Relaxed crystal structures

YScC (R3m), relaxed in r2SCAN:
{"group": "R3m", "cell": {"a": 3.484, "c": 17.421}, "sites": [["C", "3a", 0, 0, 0], ["Sc", "3a", 0, 0, 0.269], ["Y", "3a", 0, 0, 0.7493]]}

Sc2HgC (R-3m), relaxed in PBEsol:
{"group": "R-3m", "cell": {"a": 3.298, "c": 22.262}, "sites": [["Sc", "6c", 0, 0, 0.2784], ["Hg", "3b", 0, 0, 0.5], ["C", "3a", 0, 0, 0]]}

Sc2Tl2C (P-3m1), relaxed in PBEsol:
{"group": "P-3m1", "cell": {"a": 3.383, "c": 9.821}, "sites": [["Sc", "2d", "1/3", "2/3", 0.1197], ["Tl", "2d", "1/3", "2/3", 0.6276], ["C", "1a", 0, 0, 0]]}

Sc2TlC (R3m), relaxed in PBEsol:
{"group": "R3m", "cell": {"a": 3.325, "c": 22.747}, "sites": [["C", "3a", 0, 0, 0], ["Sc", "3a", 0, 0, 0.3864], ["Sc", "3a", 0, 0, 0.6132], ["Tl", "3a", 0, 0, 0.8323]]}

Sc2InC (R-3m), relaxed in r2SCAN:
{"group": "R-3m", "cell": {"a": 3.344, "c": 22.954}, "sites": [["Sc", "6c", 0, 0, 0.28], ["In", "3b", 0, 0, 0.5], ["C", "3a", 0, 0, 0]]}

Sc2GaC (P63/mmc), relaxed in PBE:
{"group": "P6_3/mmc", "cell": {"a": 3.306, "c": 14.691}, "sites": [["Sc", "4f", "1/3", "2/3", 0.0843], ["Ga", "2d", "1/3", "2/3", 0.75], ["C", "2a", 0, 0, 0]]}
